Relaxed surfaces of TbZrSb2Ni2 (P-4m2)

Miller indices refer to the conventional cell with roughly a = 4.4 Å, c = 6.2 Å. A slab's termination, or an adsorbate's site, needn't be the most stable one. Unless it was free, the lattice is the bulk crystal's, which may come from another functional.

A (001) slab (4 Ni, 4 Sb, 2 Tb and 2 Zr atoms), relaxed in RPBE with the first 7 atoms held:
12
Lattice="4.4599 0 0 0 4.4599 0 0 0 26.3112" pbc="T T F"
Ni 0 2.23 6.681
Sb 0 0 7.734
Zr 2.23 2.23 8.037
Ni 2.23 0 9.369
Tb 0 0 11.06
Sb 2.23 2.23 11.06
Ni 0 2.23 12.751
Sb 0 0 14.209
Zr 2.23 2.23 14.187
Ni 2.23 0 15.657
Tb 0 0 17.359
Sb 2.23 2.23 17.36

A (001) slab with C added as an adsorbate (1 C, 8 Ni, 8 Sb, 4 Tb and 4 Zr atoms), relaxed in RPBE with the first 16 atoms held:
25
Lattice="4.4599 4.4599 0 -4.4599 4.4599 0 0 0 26.3112" pbc="T T F"
Tb 0 0 6.439
Sb -2.23 2.23 6.427
Sb 2.23 2.23 6.427
Tb 0 4.46 6.439
Ni -2.23 4.46 8.134
Ni 2.23 4.46 8.134
Sb 0 0 9.596
Zr -2.23 2.23 9.596
Zr 2.23 2.23 9.596
Sb 0 4.46 9.596
Ni 0 2.23 11.06
Ni 0 6.69 11.06
Tb 0 0 12.751
Sb -2.23 2.23 12.751
Sb 2.23 2.23 12.751
Tb 0 4.46 12.751
Ni -2.23 4.34 14.436
Ni 2.23 4.58 14.436
Zr 2.229 2.23 15.666
Zr -2.231 2.23 15.885
Sb -0.001 4.46 16.125
Sb 4.459 4.46 16.125
Ni 0.487 2.23 17.348
Ni -0.49 6.69 17.349
C 2.228 2.23 17.926

A (001) slab (8 Ni, 8 Sb, 4 Tb and 4 Zr atoms), relaxed in RPBE with the first 16 atoms held:
24
Lattice="4.4599 4.4599 0 -4.4599 4.4599 0 0 0 26.3112" pbc="T T F"
Tb 0 0 6.439
Sb -2.23 2.23 6.427
Sb 2.23 2.23 6.427
Tb 0 4.46 6.439
Ni -2.23 4.46 8.134
Ni 2.23 4.46 8.134
Sb 0 0 9.596
Zr -2.23 2.23 9.596
Zr 2.23 2.23 9.596
Sb 0 4.46 9.596
Ni 0 2.23 11.06
Ni 0 6.69 11.06
Tb 0 0 12.751
Sb -2.23 2.23 12.751
Sb 2.23 2.23 12.751
Tb 0 4.46 12.751
Ni -2.23 4.454 14.383
Ni 2.23 4.465 14.383
Zr -2.23 2.23 15.757
Zr 2.23 2.23 15.75
Sb 0 0 16.064
Sb 0 4.46 16.064
Ni 0.01 2.23 17.113
Ni -0.011 6.69 17.114
